Relaxed structures: Ni6InSn

One point defect at a time was put into Ni6InSn: Ni vacancy (next to 4 In and 8 Ni); Ni vacancy (next to 8 Ni and 4 Sn); In vacancy. The perfect cell has 32 atoms. Its lattice was held, and the atoms relaxed.

Ni6InSn (P4/mmm), spin-polarized, relaxed in PBEsol:
{"group": "P4/mmm", "cell": {"a": 3.681, "c": 7.354}, "sites": [["In", "1c", 0.5, 0.5, 0], ["Ni", "1a", 0, 0, 0], ["Ni", "1b", 0, 0, 0.5], ["Ni", "4i", 0, 0.5, 0.2519], ["Sn", "1d", 0.5, 0.5, 0.5]]}

A neutral Ni vacancy (next to 4 In and 8 Ni) in Ni6InSn (P4/mmm), 32-atom cell, spin-polarized, relaxed in PBEsol:
{"group": "I4/mmm", "cell": {"a": 7.362, "c": 14.707}, "sites": [["In", "8h", 0.2387, 0.2387, 0], ["Ni", "2b", 0, 0, 0.5], ["Ni", "4c", 0, 0.5, 0], ["Ni", "4d", 0, 0.5, 0.25], ["Ni", "4e", 0, 0, 0.2506], ["Ni", "16n", 0, 0.2481, 0.3766], ["Ni", "16n", 0, 0.2542, 0.1289], ["Sn", "8f", 0.25, 0.25, 0.25]]}

A neutral Ni vacancy (next to 8 Ni and 4 Sn) in Ni6InSn (P4/mmm), 32-atom cell, spin-polarized, relaxed in PBEsol:
{"group": "I4/mmm", "cell": {"a": 7.362, "c": 14.707}, "sites": [["In", "8f", 0.25, 0.25, 0.25], ["Ni", "2b", 0, 0, 0.5], ["Ni", "4c", 0, 0.5, 0], ["Ni", "4d", 0, 0.5, 0.25], ["Ni", "4e", 0, 0, 0.2498], ["Ni", "16n", 0, 0.2485, 0.3775], ["Ni", "16n", 0, 0.252, 0.1255], ["Sn", "8h", 0.2422, 0.2422, 0]]}

A neutral In vacancy in Ni6InSn (P4/mmm), 32-atom cell, spin-polarized, relaxed in PBEsol:
{"group": "I4/mmm", "cell": {"a": 7.362, "c": 14.707}, "sites": [["In", "2a", 0, 0, 0], ["In", "4c", 0, 0.5, 0], ["Ni", "8f", 0.25, 0.25, 0.25], ["Ni", "8h", 0.2401, 0.2401, 0.5], ["Ni", "16n", 0, 0.2411, 0.3787], ["Ni", "16n", 0, 0.2516, 0.1254], ["Sn", "4d", 0, 0.5, 0.25], ["Sn", "4e", 0, 0, 0.2499]]}
